Relaxed structures from a DFT study of a Ga dangling bond (backed by three N) near the interface of SiO2 on the polar faces of GaN

They can include metastable forms and reference structures, such as a clean host or a free molecule. Learned potentials proposed many of the starting structures, and made any amorphous part.

A periodic cell (Ga79H5N75O73Si33, charge +1), relaxed in HSE06:
265
Lattice="11.4786 0 0 -0.4415 11.4701 0 0.483 -0.349 25.1699" pbc="T T T"
N 2.311 8.862 0.449
N 8.465 7.22 0.513
N 4.597 11.132 0.619
N 9.388 4.199 0.716
N 3.228 5.747 0.732
N 0.126 6.495 0.734
N 5.417 8.025 0.703
N 6.252 4.895 0.759
N 10.717 9.579 0.835
N 1.898 0.475 0.859
N 10.319 1.203 0.92
N 7.202 1.941 0.912
N 1.017 3.483 0.866
N 7.725 10.365 0.859
N 4.116 2.736 0.981
Ga 4.079 9.364 1.22
Ga 8.018 5.449 1.264
Ga 1.887 7.078 1.271
Ga 10.26 7.751 1.256
Ga 7.205 8.56 1.327
Ga 1.037 10.103 1.317
Ga 6.763 0.127 1.389
Ga 3.725 0.898 1.361
Ga 8.983 2.447 1.441
Ga 2.769 4.01 1.446
Ga 11.129 4.754 1.371
Ga 5.003 6.217 1.377
Ga 0.569 1.717 1.504
Ga 5.884 3.201 1.533
Ga 9.46 10.903 1.495
N 4.097 9.33 3.228
N 3.684 0.904 3.347
N 11.153 4.736 3.334
N 8.065 5.509 3.262
N 4.99 6.268 3.324
N 1.904 7.059 3.262
N 10.257 7.788 3.251
N 7.196 8.547 3.284
N 1.028 10.082 3.286
N 6.758 0.132 3.353
N 0.589 1.691 3.43
N 8.957 2.451 3.398
N 2.772 3.99 3.385
N 9.424 10.857 3.423
N 5.872 3.203 3.451
Ga 0.125 6.537 3.901
Ga 8.513 7.273 3.934
Ga 5.42 8.063 3.917
Ga 2.354 8.829 3.928
Ga 10.748 9.552 3.943
Ga 1.916 0.387 3.962
Ga 10.293 1.181 4.02
Ga 7.198 1.91 4.007
Ga 4.088 2.692 4.005
Ga 1.005 3.486 4.001
Ga 9.379 4.253 3.961
Ga 6.323 5.011 3.975
Ga 3.221 5.784 3.951
Ga 7.642 10.326 3.966
Ga 4.551 11.09 3.957
N 1.902 0.387 5.923
N 7.184 1.922 5.949
N 1.006 3.471 5.946
N 9.378 4.253 5.919
N 6.314 5.012 5.93
N 3.234 5.771 5.91
N 0.133 6.531 5.884
N 8.513 7.285 5.904
N 5.433 8.059 5.898
N 2.357 8.837 5.898
N 10.755 9.564 5.904
N 7.644 10.33 5.927
N 4.554 11.095 5.928
N 10.294 1.17 5.974
N 4.083 2.702 5.97
Ga 3.659 0.893 6.544
Ga 8.949 2.459 6.53
Ga 5.873 3.225 6.54
Ga 11.15 4.745 6.52
Ga 1.909 7.051 6.496
Ga 10.276 7.8 6.532
Ga 9.421 10.825 6.537
Ga 6.765 0.134 6.558
Ga 0.6 1.673 6.553
Ga 2.758 4.003 6.553
Ga 8.063 5.519 6.584
Ga 4.997 6.282 6.557
Ga 7.197 8.555 6.56
Ga 4.12 9.317 6.566
Ga 1.021 10.087 6.569
N 1.93 7.056 8.435
N 6.775 0.14 8.521
N 3.652 0.896 8.506
N 0.616 1.666 8.527
N 8.936 2.457 8.464
N 5.862 3.232 8.497
N 2.729 4.014 8.537
N 11.145 4.723 8.48
N 5.003 6.279 8.533
N 10.272 7.801 8.494
N 7.208 8.561 8.532
N 9.444 10.813 8.494
N 8.042 5.514 8.556
N 4.135 9.315 8.55
N 1.024 10.099 8.555
Ga 10.274 1.17 9.01
Ga 4.085 2.707 9.016
Ga 0.162 6.529 9.004
Ga 7.181 1.947 9.115
Ga 0.954 3.453 9.127
Ga 9.375 4.224 9.123
Ga 3.232 5.813 9.133
Ga 2.341 8.808 9.137
Ga 4.561 11.129 9.114
Ga 1.918 0.396 9.228
Ga 6.279 4.988 9.226
Ga 8.52 7.291 9.192
Ga 5.476 8.035 9.196
Ga 10.755 9.548 9.2
Ga 7.684 10.343 9.156
N 10.256 1.191 10.889
N 4.017 2.741 10.933
N 0.231 6.521 10.873
N 7.14 1.959 11.065
N 9.376 4.208 11.063
N 3.242 5.779 11.111
N 2.385 8.797 11.091
N 7.752 10.373 11.108
N 4.549 11.149 11.101
N 6.226 4.955 11.243
N 8.515 7.279 11.173
N 5.492 8.05 11.219
N 10.8 9.492 11.245
N 1.949 0.41 11.292
N 0.919 3.431 11.302
Ga 2.718 4.004 11.385
Ga 4.14 9.34 11.466
Ga 11.097 4.863 11.629
Ga 6.816 0.163 11.686
Ga 3.766 1.025 11.746
Ga 0.439 1.537 11.748
Ga 8.937 2.417 11.652
Ga 5.759 3.123 11.722
Ga 10.351 7.606 11.668
Ga 9.545 10.911 11.666
Ga 8.034 5.456 11.756
Ga 1.885 7.021 11.793
Ga 7.277 8.629 11.884
Ga 1.102 10.031 11.92
Ga 4.957 6.278 11.964
O 10.616 6.056 13.063
O 10.982 0.354 13.177
O 4.865 2.071 13.173
H 1.679 6.91 13.302
O 6.651 -0.097 13.432
O 8.961 2.004 13.411
O 8.173 5.313 13.543
O 7.346 8.975 13.67
O 1.454 9.753 13.662
O 4.778 6.348 13.774
Si 9.831 0.941 14.243
Si 9.581 5.588 14.248
Si 7.056 10.402 14.389
O 8.508 11.126 14.703
Si 4.912 2.448 14.783
O 6.027 3.636 14.873
O 3.168 8.079 14.88
Si 2.371 9.484 14.944
O 10.111 4.255 14.962
O 3.526 10.634 14.952
O 3.425 2.977 15.148
Si 3.903 6.66 15.098
O 2.75 5.495 15.22
O 9.591 6.832 15.275
O 10.574 1.688 15.461
O 5.316 1.229 15.739
O 0.94 3.524 15.679
O 6.091 10.312 15.698
Si 10.855 3.213 15.941
Si 2.449 4.05 15.882
O 7.349 5.825 16.021
Si 4.699 11.098 15.976
Si 6.759 4.3 16.167
O 1.521 9.534 16.298
Si 8.49 6.932 16.444
O 4.734 6.729 16.521
O 7.883 3.277 16.695
O 8.159 8.507 16.665
O 10.486 9.831 16.842
O 5.611 4.419 17.303
O 2.669 4.135 17.449
O 10.316 3.343 17.474
Si 0.476 9.56 17.505
Si 9.011 9.629 17.488
O 4.213 10.793 17.48
O 8.116 10.961 17.674
Si 5.248 5.908 17.852
O 9.09 6.444 17.86
Si 8.786 3.186 18.049
O 0.516 8.137 18.295
O 0.884 10.77 18.518
O 6.58 6.419 18.667
O 8.539 1.802 18.819
Si 2.738 4.839 18.891
O 4.051 5.793 18.921
Si 4.869 -0.218 19.021
Si 8.001 0.29 18.986
O 9.37 9.18 19.005
O 6.414 0.218 19.134
O 8.318 4.346 19.085
Si 8.109 5.954 19.057
O 1.441 5.763 19.166
O 3.995 1.12 19.285
Si 0.977 7.259 19.58
O 2.879 3.605 19.895
O 4.012 10.003 19.991
Si 1.185 -0.176 20.052
O 2.26 7.99 20.232
O 1.651 1.355 20.287
Si 3.123 2.064 20.279
O 8.146 11.063 20.33
O 8.581 6.607 20.446
Si 9.426 10.086 20.354
O 10.687 11.082 20.479
O 11.216 7.098 20.632
Si 2.857 9.325 20.924
O 1.662 10.404 21.029
Si 9.757 7.344 21.283
O 9.475 8.93 21.464
O 3.955 2.196 21.655
O 5.345 0.053 22.347
O 3.24 8.898 22.45
Si 4.829 1.494 22.802
O 9.644 6.75 22.811
O 5.722 8.971 23.433
O 4.935 4.499 23.514
O 1.129 7.656 23.538
O 9.793 2.243 23.636
O 6.041 2.258 23.568
O 11.066 4.609 23.56
O 2.34 5.05 23.579
O 8.372 4.427 23.66
O 6.974 6.574 23.666
O 7.792 -0.241 23.83
O 1.126 1.183 23.753
O 4.276 6.926 23.828
O 8.32 8.642 23.84
Si 2.309 8.699 23.781
Ga 5.606 10.714 23.783
O 9.913 10.657 23.85
Ga 0.778 5.905 23.938
Si 8.529 7.056 23.94
O 1.693 10.209 23.878
O 3.701 1.065 23.956
Ga 6.611 4.014 23.968
Ga 10.86 0.898 24.109
Si 9.802 3.781 24.06
Si 3.787 5.395 24.103
Si 5.74 7.568 24.102
Si 2.329 0.288 24.268
Si 8.448 10.172 24.259
H 1.511 3.081 25.014
H 11.142 9.35 24.99
H 7.657 1.559 25.058
H 4.674 2.402 25.136

A periodic cell (Ga79H5N75O73Si33, net moment 1 μB), relaxed in HSE06:
265
Lattice="11.4786 0 0 -0.4415 11.4701 0 0.483 -0.349 25.1699" pbc="T T T"
N 2.308 8.863 0.445
N 8.463 7.221 0.512
N 4.596 11.131 0.615
N 9.385 4.199 0.708
N 3.227 5.747 0.724
N 0.123 6.495 0.727
N 5.415 8.027 0.698
N 6.251 4.895 0.751
N 10.714 9.58 0.832
N 1.895 0.476 0.852
N 10.315 1.204 0.914
N 7.2 1.94 0.907
N 1.013 3.483 0.857
N 7.722 10.367 0.855
N 4.114 2.735 0.972
Ga 4.076 9.364 1.225
Ga 8.016 5.449 1.268
Ga 1.885 7.077 1.272
Ga 10.258 7.751 1.26
Ga 7.202 8.561 1.331
Ga 1.034 10.104 1.32
Ga 6.76 0.128 1.393
Ga 3.722 0.898 1.363
Ga 8.98 2.448 1.443
Ga 2.767 4.009 1.441
Ga 11.126 4.754 1.37
Ga 5.001 6.216 1.376
Ga 0.567 1.717 1.502
Ga 5.882 3.2 1.53
Ga 9.458 10.904 1.498
N 10.254 7.787 3.247
N 4.094 9.329 3.224
N 3.68 0.902 3.339
N 11.149 4.736 3.325
N 8.062 5.508 3.258
N 4.988 6.268 3.316
N 1.901 7.058 3.253
N 7.193 8.547 3.282
N 1.025 10.082 3.282
N 6.754 0.132 3.351
N 0.586 1.689 3.422
N 8.955 2.45 3.393
N 5.87 3.203 3.442
N 2.769 3.99 3.373
N 9.421 10.857 3.42
Ga 0.123 6.534 3.906
Ga 8.509 7.272 3.938
Ga 5.416 8.061 3.924
Ga 2.351 8.827 3.933
Ga 10.745 9.552 3.948
Ga 1.913 0.388 3.967
Ga 10.291 1.181 4.026
Ga 7.194 1.912 4.011
Ga 4.086 2.692 4.005
Ga 1.002 3.485 3.999
Ga 9.378 4.253 3.966
Ga 6.319 5.01 3.981
Ga 3.218 5.782 3.95
Ga 7.639 10.326 3.972
Ga 4.546 11.09 3.963
N 1.897 0.387 5.919
N 7.179 1.922 5.946
N 1.001 3.469 5.93
N 9.375 4.252 5.916
N 6.309 5.011 5.927
N 3.231 5.77 5.896
N 0.13 6.528 5.879
N 8.509 7.283 5.9
N 5.429 8.056 5.896
N 2.354 8.834 5.894
N 10.751 9.562 5.9
N 7.639 10.329 5.926
N 4.549 11.095 5.925
N 10.291 1.17 5.971
N 4.08 2.7 5.954
Ga 8.944 2.459 6.537
Ga 11.152 4.738 6.532
Ga 1.909 7.043 6.506
Ga 10.274 7.796 6.536
Ga 9.419 10.825 6.544
Ga 6.76 0.134 6.565
Ga 3.654 0.898 6.553
Ga 0.599 1.679 6.567
Ga 5.863 3.224 6.551
Ga 2.753 4.002 6.557
Ga 8.058 5.516 6.59
Ga 4.987 6.277 6.57
Ga 7.192 8.552 6.567
Ga 4.115 9.316 6.572
Ga 1.019 10.086 6.573
N 1.932 7.045 8.434
N 6.769 0.14 8.52
N 3.646 0.901 8.502
N 0.614 1.672 8.524
N 8.929 2.456 8.463
N 5.851 3.231 8.497
N 2.723 4.012 8.499
N 11.149 4.715 8.477
N 4.992 6.273 8.534
N 10.267 7.799 8.49
N 7.202 8.558 8.531
N 4.131 9.316 8.546
N 1.02 10.092 8.548
N 9.439 10.812 8.493
N 8.039 5.511 8.553
Ga 10.275 1.175 9.012
Ga 0.162 6.521 9.002
Ga 7.17 1.95 9.122
Ga 4.056 2.728 9.052
Ga 9.379 4.223 9.127
Ga 2.337 8.796 9.138
Ga 4.551 11.134 9.119
Ga 1.911 0.396 9.225
Ga 0.984 3.461 9.193
Ga 6.27 4.987 9.233
Ga 3.219 5.772 9.181
Ga 8.516 7.286 9.194
Ga 5.466 8.026 9.2
Ga 10.752 9.545 9.202
Ga 7.678 10.342 9.161
N 10.243 1.185 10.888
N 4.001 2.753 10.936
N 0.224 6.521 10.868
N 7.134 1.959 11.068
N 9.363 4.209 11.064
N 3.233 5.771 11.112
N 2.378 8.802 11.085
N 7.745 10.372 11.108
N 4.538 11.15 11.101
N 0.903 3.428 11.237
N 6.223 4.958 11.243
N 8.512 7.275 11.173
N 5.49 8.054 11.218
N 10.794 9.488 11.242
N 1.933 0.403 11.278
Ga 4.133 9.341 11.461
Ga 11.108 4.846 11.612
Ga 6.802 0.165 11.686
Ga 3.749 1.047 11.726
Ga 0.441 1.568 11.712
Ga 8.93 2.417 11.652
Ga 5.728 3.122 11.709
Ga 10.35 7.599 11.661
Ga 9.542 10.91 11.666
Ga 2.735 3.99 11.83
Ga 8.024 5.452 11.76
Ga 1.894 7.004 11.781
Ga 7.272 8.626 11.879
Ga 1.099 10.033 11.913
Ga 4.924 6.269 11.954
O 10.622 6.045 13.058
O 10.965 0.336 13.175
O 4.888 2.05 13.187
H 1.66 6.961 13.293
O 6.651 -0.131 13.43
O 8.956 2.002 13.415
O 8.178 5.311 13.55
O 7.387 8.964 13.669
O 1.468 9.766 13.66
O 4.802 6.398 13.778
Si 9.829 0.936 14.239
Si 9.593 5.582 14.241
Si 7.069 10.384 14.387
O 8.501 11.133 14.728
Si 4.933 2.429 14.787
O 6.036 3.632 14.884
O 3.147 8.069 14.917
Si 2.373 9.486 14.945
O 10.12 4.256 14.972
O 3.539 10.625 14.964
Si 3.917 6.663 15.1
O 3.461 2.929 15.232
O 2.792 5.477 15.235
O 9.602 6.826 15.276
O 10.581 1.684 15.457
O 5.368 1.209 15.738
O 0.957 3.515 15.683
O 6.103 10.275 15.697
Si 10.872 3.207 15.934
Si 2.471 4.032 15.883
O 7.357 5.822 16.034
Si 4.724 11.084 15.972
Si 6.765 4.297 16.172
O 1.515 9.558 16.298
Si 8.502 6.928 16.441
O 4.752 6.737 16.528
O 7.892 3.277 16.704
O 8.168 8.503 16.67
O 10.484 9.844 16.852
O 5.623 4.42 17.316
O 10.332 3.335 17.472
O 2.656 4.141 17.46
Si 0.477 9.574 17.504
Si 9.008 9.631 17.491
O 4.24 10.791 17.485
O 8.104 10.957 17.685
Si 5.258 5.912 17.852
O 9.102 6.448 17.862
Si 8.804 3.186 18.048
O 0.52 8.151 18.298
O 0.886 10.78 18.523
O 6.59 6.417 18.678
O 8.555 1.804 18.825
Si 2.743 4.849 18.891
O 4.06 5.799 18.924
Si 4.876 -0.207 19.019
Si 8.004 0.298 18.994
O 9.37 9.185 19.01
O 8.34 4.346 19.09
Si 8.121 5.954 19.057
O 6.417 0.242 19.155
O 1.45 5.777 19.178
O 3.99 1.127 19.276
Si 0.983 7.274 19.582
O 2.883 3.618 19.905
O 4.018 10.018 19.996
Si 1.187 -0.165 20.055
O 2.264 8.008 20.234
O 1.65 1.368 20.286
Si 3.124 2.073 20.273
O 8.149 11.068 20.338
O 8.591 6.607 20.447
Si 9.428 10.091 20.357
O 10.69 11.086 20.484
O 11.223 7.111 20.636
Si 2.863 9.341 20.928
O 1.669 10.422 21.034
Si 9.762 7.349 21.286
O 9.478 8.934 21.467
O 3.962 2.193 21.648
O 5.348 0.05 22.348
O 3.242 8.908 22.453
Si 4.829 1.491 22.799
O 9.647 6.755 22.813
O 5.726 8.971 23.427
O 4.935 4.503 23.504
O 1.133 7.656 23.528
O 9.796 2.245 23.624
O 6.039 2.26 23.561
O 8.37 4.423 23.647
O 11.064 4.611 23.552
O 2.34 5.053 23.569
O 1.124 1.183 23.745
O 6.976 6.577 23.663
O 7.79 -0.24 23.824
O 4.278 6.928 23.821
O 8.321 8.645 23.836
Si 2.308 8.701 23.782
Ga 5.604 10.713 23.789
O 9.909 10.66 23.842
O 3.697 1.062 23.947
Ga 0.777 5.905 23.937
Si 8.53 7.06 23.942
O 1.684 10.209 23.873
Ga 6.609 4.015 23.967
Ga 10.858 0.9 24.109
Si 9.8 3.781 24.054
Si 3.787 5.397 24.098
Si 5.741 7.57 24.1
Si 2.325 0.287 24.264
Si 8.446 10.175 24.257
H 1.505 3.079 25.006
H 11.14 9.35 24.987
H 7.657 1.553 25.053
H 4.673 2.4 25.127

A periodic cell (Ga79H5N75O73Si33, charge -1), relaxed in HSE06:
265
Lattice="11.4786 0 0 -0.4415 11.4701 0 0.483 -0.349 25.1699" pbc="T T T"
N 2.305 8.864 0.438
N 8.459 7.221 0.507
N 4.592 11.129 0.609
N 9.381 4.199 0.697
N 6.248 4.894 0.742
N 3.224 5.746 0.714
N 0.119 6.495 0.718
N 5.412 8.026 0.691
N 1.89 0.475 0.845
N 1.009 3.482 0.847
N 10.71 9.579 0.824
N 7.718 10.367 0.847
N 10.311 1.203 0.905
N 7.196 1.939 0.898
N 4.11 2.733 0.963
Ga 4.073 9.362 1.226
Ga 8.013 5.448 1.267
Ga 1.882 7.076 1.269
Ga 10.255 7.751 1.259
Ga 7.198 8.561 1.332
Ga 1.029 10.102 1.32
Ga 6.757 0.128 1.395
Ga 3.717 0.897 1.362
Ga 8.975 2.447 1.44
Ga 2.763 4.007 1.436
Ga 11.123 4.753 1.366
Ga 4.998 6.215 1.374
Ga 0.562 1.717 1.5
Ga 5.878 3.199 1.526
Ga 9.454 10.903 1.496
N 8.057 5.507 3.249
N 1.897 7.057 3.243
N 10.249 7.786 3.24
N 4.09 9.327 3.217
N 6.75 0.13 3.345
N 3.677 0.899 3.33
N 11.144 4.734 3.315
N 4.985 6.266 3.307
N 7.188 8.546 3.277
N 1.02 10.079 3.275
N 0.581 1.687 3.413
N 8.95 2.448 3.384
N 5.867 3.202 3.433
N 2.765 3.988 3.362
N 9.415 10.855 3.413
Ga 3.215 5.78 3.95
Ga 0.119 6.533 3.906
Ga 8.505 7.27 3.94
Ga 5.411 8.058 3.928
Ga 2.347 8.824 3.934
Ga 10.74 9.55 3.949
Ga 1.909 0.385 3.967
Ga 10.286 1.18 4.027
Ga 7.189 1.911 4.013
Ga 4.082 2.69 4.005
Ga 0.999 3.484 3.998
Ga 9.373 4.25 3.965
Ga 6.314 5.008 3.983
Ga 7.634 10.325 3.977
Ga 4.542 11.088 3.965
N 1.892 0.383 5.909
N 7.174 1.919 5.94
N 4.076 2.697 5.943
N 0.997 3.467 5.918
N 9.369 4.248 5.906
N 6.304 5.008 5.92
N 3.228 5.767 5.885
N 0.126 6.528 5.867
N 8.504 7.28 5.894
N 5.424 8.053 5.891
N 2.35 8.83 5.887
N 10.745 9.56 5.894
N 7.634 10.326 5.923
N 4.545 11.092 5.918
N 10.284 1.167 5.963
Ga 8.939 2.456 6.543
Ga 11.147 4.735 6.531
Ga 1.907 7.038 6.51
Ga 10.27 7.793 6.539
Ga 6.753 0.133 6.572
Ga 3.649 0.896 6.555
Ga 0.595 1.677 6.568
Ga 5.857 3.221 6.557
Ga 2.75 3.999 6.563
Ga 8.052 5.511 6.595
Ga 4.98 6.273 6.58
Ga 7.186 8.549 6.574
Ga 4.111 9.314 6.578
Ga 1.015 10.082 6.575
Ga 9.414 10.824 6.55
N 1.929 7.037 8.428
N 6.762 0.137 8.52
N 3.639 0.895 8.491
N 0.609 1.665 8.509
N 8.925 2.452 8.463
N 5.849 3.23 8.49
N 2.72 4.009 8.486
N 11.14 4.716 8.459
N 8.035 5.508 8.55
N 4.986 6.267 8.531
N 10.26 7.797 8.485
N 7.196 8.555 8.53
N 4.128 9.313 8.543
N 1.014 10.084 8.539
N 9.433 10.81 8.492
Ga 10.276 1.175 9.022
Ga 0.16 6.514 8.999
Ga 7.163 1.95 9.133
Ga 4.048 2.727 9.074
Ga 9.379 4.221 9.133
Ga 2.332 8.786 9.14
Ga 4.54 11.136 9.13
Ga 1.905 0.391 9.222
Ga 0.986 3.462 9.205
Ga 6.263 4.982 9.242
Ga 3.211 5.755 9.219
Ga 8.51 7.281 9.198
Ga 5.458 8.017 9.21
Ga 10.748 9.54 9.206
Ga 7.671 10.341 9.168
N 10.24 1.174 10.895
N 4.007 2.742 10.933
N 0.216 6.518 10.86
N 7.136 1.956 11.073
N 9.35 4.211 11.066
N 3.228 5.777 11.122
N 2.37 8.805 11.08
N 7.738 10.37 11.11
N 4.527 11.147 11.105
N 0.871 3.424 11.18
N 6.221 4.959 11.244
N 8.508 7.272 11.172
N 5.491 8.054 11.221
N 10.788 9.48 11.237
N 1.918 0.392 11.26
Ga 4.127 9.335 11.457
Ga 11.116 4.832 11.6
Ga 6.788 0.165 11.689
Ga 3.727 1.065 11.727
Ga 0.454 1.595 11.69
Ga 8.93 2.412 11.654
Ga 5.705 3.119 11.705
Ga 10.349 7.591 11.656
Ga 9.54 10.905 11.672
Ga 8.015 5.448 11.765
Ga 1.898 6.986 11.777
Ga 7.268 8.623 11.878
Ga 1.096 10.031 11.904
Ga 4.896 6.253 11.954
Ga 2.698 3.942 12.132
O 10.627 6.041 13.053
O 10.932 0.292 13.188
O 4.928 2.034 13.204
H 1.629 7.022 13.284
O 6.649 -0.166 13.431
O 8.951 1.996 13.422
O 8.183 5.316 13.56
O 7.427 8.957 13.672
O 1.484 9.782 13.657
O 4.824 6.435 13.787
Si 9.821 0.925 14.243
Si 9.605 5.581 14.236
Si 7.077 10.367 14.392
Si 4.96 2.422 14.793
O 8.481 11.143 14.772
O 6.056 3.635 14.895
O 3.15 8.077 14.944
Si 2.38 9.496 14.943
O 10.131 4.259 14.98
O 3.542 10.636 14.98
Si 3.936 6.676 15.106
O 3.511 2.907 15.318
O 2.826 5.483 15.271
O 9.618 6.824 15.279
O 10.587 1.681 15.454
O 5.421 1.199 15.742
O 0.976 3.507 15.69
O 6.103 10.24 15.699
Si 10.891 3.202 15.925
Si 2.493 4.026 15.881
Si 4.744 11.081 15.971
O 7.371 5.827 16.05
Si 6.776 4.301 16.178
O 1.514 9.572 16.297
Si 8.519 6.93 16.441
O 4.78 6.76 16.537
O 7.902 3.282 16.718
O 8.181 8.505 16.675
O 10.486 9.861 16.862
O 5.636 4.429 17.327
O 10.351 3.33 17.471
O 2.637 4.148 17.471
Si 0.482 9.585 17.502
Si 9.01 9.639 17.494
O 4.263 10.796 17.491
O 8.099 10.959 17.697
Si 5.272 5.924 17.854
O 9.117 6.457 17.869
Si 8.826 3.191 18.049
O 0.524 8.162 18.301
O 0.895 10.787 18.527
O 6.603 6.42 18.693
O 8.574 1.81 18.835
Si 2.751 4.861 18.889
O 4.067 5.812 18.921
Si 4.887 -0.195 19.02
Si 8.011 0.31 19.003
O 9.374 9.194 19.015
O 8.367 4.352 19.096
Si 8.136 5.958 19.058
O 6.424 0.263 19.176
O 1.462 5.792 19.196
O 3.993 1.135 19.275
Si 0.99 7.288 19.585
O 2.902 3.635 19.913
O 4.03 10.031 20.002
Si 1.196 -0.15 20.054
O 2.265 8.034 20.236
O 1.65 1.387 20.276
Si 3.129 2.087 20.267
O 8.16 11.078 20.347
Si 9.437 10.099 20.36
O 8.602 6.613 20.451
O 10.701 11.092 20.489
O 11.231 7.124 20.642
Si 2.872 9.361 20.932
O 1.686 10.451 21.039
Si 9.77 7.357 21.289
O 9.486 8.943 21.471
O 3.962 2.192 21.646
O 5.347 0.047 22.348
O 3.245 8.921 22.456
Si 4.827 1.488 22.796
O 9.652 6.761 22.816
O 5.729 8.97 23.419
O 4.933 4.503 23.494
O 11.061 4.611 23.542
O 1.136 7.654 23.517
O 9.798 2.246 23.61
O 6.035 2.258 23.558
O 8.367 4.417 23.633
O 2.339 5.055 23.559
O 1.12 1.181 23.734
O 6.977 6.577 23.657
O 7.788 -0.241 23.814
O 4.278 6.927 23.811
O 8.319 8.647 23.829
Si 2.305 8.703 23.781
Ga 5.601 10.71 23.791
O 9.905 10.662 23.833
O 3.692 1.058 23.94
Ga 0.775 5.905 23.933
Si 8.53 7.064 23.941
O 1.673 10.207 23.868
Si 9.797 3.781 24.046
Ga 6.606 4.015 23.965
Ga 10.855 0.9 24.106
Si 3.785 5.397 24.091
Si 5.74 7.57 24.095
Si 2.319 0.285 24.26
Si 8.443 10.177 24.253
H 7.65 1.552 25.045
H 1.502 3.077 24.996
H 11.136 9.351 24.98
H 4.671 2.397 25.119
